Relaxed structures: Pm-3m ZrRh3(111) on I4/mcm CuAl2(110)

3 cells of ZrRh3(111) on 4 of CuAl2(110), with [11-2] along [001]; the film is strained by +1.8% and −0.2% in the plane and −0.3% along its normal. The learned potential PET-MAD placed the film on the substrate, for up to three pairs of terminations. DFT then relaxed up to 6 Å on each side of the interface, with the rest of the substrate held and the rest of the film rigid, and the same atoms of each slab alone.

The interface (48 Al, 24 Cu, 54 Rh and 18 Zr atoms), relaxed in r2SCAN+rVV10:
144
Lattice="9.5824 0 0 4.7912 8.4711 0 0 0 38.4" pbc="T T F"
Al 4.788 2.121 7.204
Al 9.579 2.121 7.204
Al 7.183 6.357 7.204
Al 11.975 6.357 7.204
Cu 1.197 0.002 7.642
Cu 3.594 0 7.639
Cu 5.989 0.002 7.642
Cu 8.385 0 7.639
Cu 3.593 4.237 7.642
Cu 5.99 4.236 7.639
Cu 8.384 4.237 7.642
Cu 10.781 4.236 7.639
Al 2.395 2.119 8.352
Al 7.186 2.119 8.352
Al 4.791 6.355 8.352
Al 9.582 6.355 8.352
Al 4.79 0.754 9.745
Al 9.581 0.754 9.745
Al 4.79 3.489 9.743
Al 9.581 3.489 9.743
Al 7.186 4.99 9.745
Al 11.977 4.99 9.745
Al 7.185 7.725 9.743
Al 11.976 7.725 9.743
Al 2.396 2.118 11.078
Al 7.187 2.118 11.078
Al 4.792 6.354 11.078
Al 9.583 6.354 11.078
Cu 1.198 0 11.83
Cu 3.593 0 11.83
Cu 5.989 0 11.83
Cu 8.385 0 11.83
Cu 3.593 4.236 11.83
Cu 5.989 4.236 11.83
Cu 8.385 4.236 11.83
Cu 10.78 4.236 11.83
Al 4.791 2.118 12.6
Al 9.582 2.118 12.6
Al 7.187 6.353 12.6
Al 11.978 6.353 12.6
Al 2.375 0.783 13.904
Al 7.161 0.783 13.895
Al 2.388 3.459 13.9
Al 7.177 3.458 13.906
Al 4.778 5.014 13.913
Al 9.56 5.013 13.904
Al 4.79 7.713 13.92
Al 9.575 7.694 13.906
Al 4.683 2.121 15.336
Al 9.475 2.137 15.34
Al 7.069 6.368 15.373
Al 11.891 6.365 15.361
Cu 1.173 0.105 16.005
Cu 5.934 0.064 15.981
Cu 5.96 4.158 15.998
Cu 10.729 4.181 15.976
Cu 3.544 4.276 15.957
Cu 8.357 4.278 15.978
Cu 8.36 8.441 15.972
Cu 13.121 8.465 15.951
Al 7.108 2.126 17.445
Al 9.528 6.367 17.431
Al 2.308 2.128 17.472
Al 4.676 6.355 17.933
Al 9.436 0.714 17.973
Al 4.653 3.525 17.972
Al 7.114 5.009 17.974
Al 11.886 4.955 17.975
Al 7.119 7.706 17.968
Al 11.889 7.771 17.98
Al 4.694 0.696 18.108
Al 9.485 3.559 18.111
Rh 6.32 0.699 19.934
Rh 8.634 2.077 19.855
Rh 3.842 2.158 19.861
Rh 11.12 3.539 19.925
Rh 3.876 4.927 19.929
Rh 8.649 4.997 19.931
Rh 6.289 6.358 19.897
Rh 8.648 7.718 19.926
Rh 13.456 7.78 19.935
Zr 1.512 0.746 20.29
Zr 6.308 3.474 20.29
Zr 11.015 6.353 20.278
Zr 4.666 0.701 22.199
Zr 9.457 3.526 22.197
Zr 4.672 6.347 22.235
Rh 9.434 0.704 22.295
Rh 2.289 2.149 22.305
Rh 7.087 2.077 22.306
Rh 4.642 3.529 22.294
Rh 11.865 4.912 22.301
Rh 7.07 4.966 22.3
Rh 9.428 6.352 22.317
Rh 7.072 7.733 22.303
Rh 11.867 7.783 22.302
Rh 3.067 0.701 24.532
Rh 5.451 2.107 24.53
Rh 10.241 2.126 24.524
Rh 7.857 3.527 24.528
Rh 5.448 4.944 24.524
Rh 10.242 4.929 24.53
Rh 12.647 6.347 24.526
Rh 5.453 7.755 24.527
Rh 10.24 7.769 24.528
Zr 7.852 0.7 24.577
Zr 3.062 3.527 24.576
Zr 7.846 6.347 24.58
Zr 1.448 0.702 26.781
Rh 6.239 0.702 26.78
Rh 3.844 2.114 26.781
Rh 8.634 2.115 26.781
Zr 6.239 3.526 26.781
Rh 11.03 3.526 26.78
Rh 3.843 4.939 26.781
Rh 8.635 4.938 26.781
Rh 6.239 6.349 26.78
Zr 11.03 6.35 26.781
Rh 8.634 7.762 26.781
Rh 13.427 7.761 26.781
Zr 4.62 0.704 29.029
Rh 9.415 0.702 29.032
Rh 2.233 2.123 29.032
Rh 7.026 2.104 29.032
Rh 4.624 3.526 29.032
Zr 9.411 3.527 29.029
Rh 7.024 4.946 29.032
Rh 11.817 4.928 29.032
Rh 9.415 6.349 29.032
Zr 4.62 6.351 29.029
Rh 7.026 7.752 29.032
Rh 11.815 7.77 29.032
Rh 3.025 0.7 31.213
Zr 7.811 0.701 31.195
Rh 5.406 2.104 31.219
Rh 10.197 2.124 31.219
Zr 3.02 3.524 31.195
Rh 7.817 3.523 31.213
Rh 5.406 4.948 31.219
Rh 10.197 4.927 31.219
Zr 7.811 6.348 31.195
Rh 12.608 6.347 31.213
Rh 5.406 7.751 31.219
Rh 10.197 7.772 31.219

The strained slab of Pm-3m ZrRh3(111) alone (54 Rh and 18 Zr atoms), relaxed in r2SCAN+rVV10:
72
Lattice="9.5824 0 0 4.7912 8.4711 0 0 0 25.6" pbc="T T F"
Rh 6.282 0.694 7.235
Rh 3.893 2.097 7.242
Rh 8.682 2.114 7.229
Rh 11.074 3.518 7.235
Rh 3.891 4.938 7.229
Rh 8.684 4.921 7.242
Rh 6.282 6.342 7.235
Rh 13.475 7.745 7.242
Rh 8.682 7.761 7.229
Zr 1.487 0.701 7.276
Zr 6.279 3.524 7.276
Zr 11.069 6.348 7.276
Zr 4.672 0.695 9.424
Rh 9.466 0.699 9.422
Rh 2.268 2.1 9.423
Rh 7.055 2.129 9.421
Rh 4.675 3.523 9.422
Zr 9.463 3.519 9.424
Rh 7.059 4.923 9.423
Rh 11.846 4.952 9.421
Zr 4.672 6.343 9.424
Rh 9.466 6.346 9.422
Rh 11.85 7.747 9.423
Rh 7.055 7.776 9.421
Rh 3.06 0.7 11.671
Zr 7.849 0.696 11.707
Rh 5.452 2.111 11.669
Rh 10.245 2.105 11.67
Zr 3.058 3.519 11.707
Rh 7.851 3.523 11.671
Rh 5.454 4.928 11.67
Rh 10.243 4.934 11.669
Zr 7.849 6.343 11.707
Rh 12.643 6.347 11.671
Rh 5.452 7.758 11.669
Rh 10.245 7.752 11.67
Zr 1.448 0.701 13.923
Rh 6.239 0.701 13.922
Rh 3.844 2.113 13.924
Rh 8.634 2.114 13.924
Zr 6.239 3.525 13.923
Rh 11.03 3.525 13.922
Rh 3.843 4.937 13.924
Rh 8.635 4.937 13.924
Rh 6.239 6.348 13.922
Zr 11.03 6.349 13.923
Rh 8.634 7.761 13.924
Rh 13.427 7.76 13.924
Zr 4.619 0.702 16.172
Rh 9.415 0.701 16.174
Rh 2.233 2.121 16.174
Rh 7.026 2.103 16.175
Rh 4.624 3.525 16.174
Zr 9.411 3.526 16.172
Rh 7.024 4.945 16.174
Rh 11.817 4.927 16.175
Zr 4.619 6.35 16.172
Rh 9.415 6.348 16.174
Rh 7.026 7.751 16.175
Rh 11.815 7.769 16.174
Zr 7.811 0.7 18.338
Zr 3.02 3.523 18.338
Zr 7.811 6.347 18.338
Rh 3.025 0.699 18.356
Rh 5.406 2.103 18.362
Rh 10.197 2.123 18.361
Rh 7.817 3.522 18.356
Rh 5.406 4.947 18.361
Rh 10.197 4.926 18.362
Rh 12.608 6.346 18.356
Rh 5.406 7.75 18.362
Rh 10.197 7.771 18.361

The interface (48 Al, 24 Cu, 54 Rh and 18 Zr atoms), relaxed in r2SCAN+rVV10:
144
Lattice="9.5824 0 0 4.7912 8.4711 0 0 0 38.4" pbc="T T F"
Al 4.783 0.748 7.184
Al 9.574 0.748 7.184
Al 4.786 3.498 7.183
Al 9.577 3.498 7.183
Al 7.179 4.984 7.184
Al 11.97 4.984 7.184
Al 7.182 7.733 7.183
Al 11.973 7.733 7.183
Al 2.391 2.121 8.434
Al 7.183 2.121 8.434
Al 4.787 6.357 8.434
Al 9.578 6.357 8.434
Cu 1.195 0.005 9.319
Cu 3.589 0.005 9.322
Cu 5.986 0.005 9.319
Cu 8.381 0.005 9.322
Cu 3.59 4.241 9.319
Cu 5.985 4.24 9.322
Cu 8.381 4.241 9.319
Cu 10.776 4.24 9.322
Al 4.786 2.123 10.022
Al 9.577 2.123 10.022
Al 7.181 6.359 10.022
Al 11.973 6.359 10.022
Al 2.392 0.781 11.417
Al 7.184 0.781 11.417
Al 2.393 3.469 11.415
Al 7.185 3.469 11.415
Al 4.788 5.017 11.417
Al 9.579 5.017 11.417
Al 4.789 7.705 11.415
Al 9.58 7.705 11.415
Al 4.791 2.118 12.742
Al 9.582 2.118 12.742
Al 7.187 6.353 12.742
Al 11.978 6.353 12.742
Cu 1.196 -0.001 13.499
Cu 8.386 0.004 13.504
Cu 3.595 4.235 13.491
Cu 5.987 4.239 13.51
Cu 8.385 4.237 13.508
Cu 10.78 4.243 13.517
Cu 8.383 8.468 13.518
Cu 10.779 8.469 13.506
Al 2.394 2.121 14.172
Al 7.188 2.119 14.175
Al 4.786 6.354 14.185
Al 9.582 6.354 14.215
Al 4.795 0.689 15.622
Al 9.585 0.744 15.61
Al 4.792 3.499 15.609
Al 9.578 3.555 15.624
Al 7.185 4.992 15.618
Al 11.997 5 15.61
Al 7.181 7.713 15.619
Al 11.995 7.715 15.611
Al 2.395 2.124 16.783
Al 7.191 2.119 16.793
Al 4.786 6.355 16.813
Al 9.591 6.357 16.844
Cu 1.207 0.045 17.765
Cu 8.39 0.035 17.759
Cu 3.598 4.203 17.762
Cu 5.999 4.195 17.762
Cu 8.388 4.299 17.827
Cu 10.792 4.297 17.764
Cu 8.389 8.415 17.813
Cu 10.795 8.416 17.776
Al 4.792 2.047 18.028
Al 9.582 2.193 18.034
Al 7.103 6.357 18.147
Al 12.071 6.357 18.216
Rh 2.401 2.113 19.271
Rh 7.19 2.126 19.284
Rh 4.8 6.349 19.333
Rh 4.801 0.724 20.084
Rh 9.604 3.519 20.085
Rh 11.929 4.82 20.077
Rh 7.206 4.91 20.088
Zr 9.584 6.359 20.068
Rh 7.206 7.807 20.086
Rh 11.929 7.892 20.081
Zr 9.594 0.606 20.325
Zr 4.799 3.623 20.323
Zr 12.808 6.354 22.227
Zr 3.195 0.755 22.289
Rh 5.608 2.086 22.315
Rh 10.401 2.157 22.316
Rh 3.173 3.55 22.348
Zr 7.987 3.484 22.283
Rh 5.643 4.991 22.335
Rh 10.39 4.951 22.298
Rh 8.011 6.358 22.29
Rh 5.648 7.723 22.34
Rh 10.389 7.762 22.301
Rh 7.968 0.696 22.351
Rh 8.781 4.936 24.542
Rh 11.187 6.354 24.54
Rh 8.781 7.775 24.541
Rh 1.598 0.704 24.562
Zr 6.384 0.703 24.602
Rh 3.998 2.117 24.561
Rh 8.788 2.127 24.557
Rh 6.391 3.532 24.557
Zr 11.173 3.539 24.603
Rh 3.988 4.949 24.552
Zr 6.402 6.353 24.612
Rh 13.572 7.759 24.553
Rh 4.78 0.709 26.805
Zr 9.571 0.71 26.806
Rh 2.385 2.121 26.807
Rh 7.175 2.122 26.806
Zr 4.78 3.533 26.806
Rh 9.572 3.533 26.805
Rh 7.177 4.945 26.807
Rh 11.967 4.946 26.806
Rh 4.78 6.357 26.805
Zr 9.571 6.357 26.806
Rh 7.175 7.769 26.806
Rh 11.968 7.769 26.807
Zr 3.161 0.711 29.055
Rh 7.957 0.709 29.057
Rh 5.567 2.112 29.058
Rh 10.357 2.13 29.057
Rh 3.165 3.533 29.057
Zr 7.952 3.534 29.055
Rh 10.358 4.935 29.058
Rh 5.566 4.953 29.057
Rh 7.957 6.357 29.057
Zr 12.743 6.358 29.055
Rh 5.567 7.759 29.058
Rh 10.357 7.777 29.057
Rh 1.567 0.707 31.238
Zr 6.352 0.708 31.221
Rh 3.947 2.111 31.245
Rh 8.739 2.131 31.244
Rh 6.358 3.53 31.238
Zr 11.144 3.531 31.221
Rh 8.739 4.934 31.245
Rh 3.947 4.955 31.244
Zr 6.352 6.355 31.221
Rh 11.149 6.354 31.238
Rh 8.739 7.779 31.244
Rh 13.53 7.758 31.245
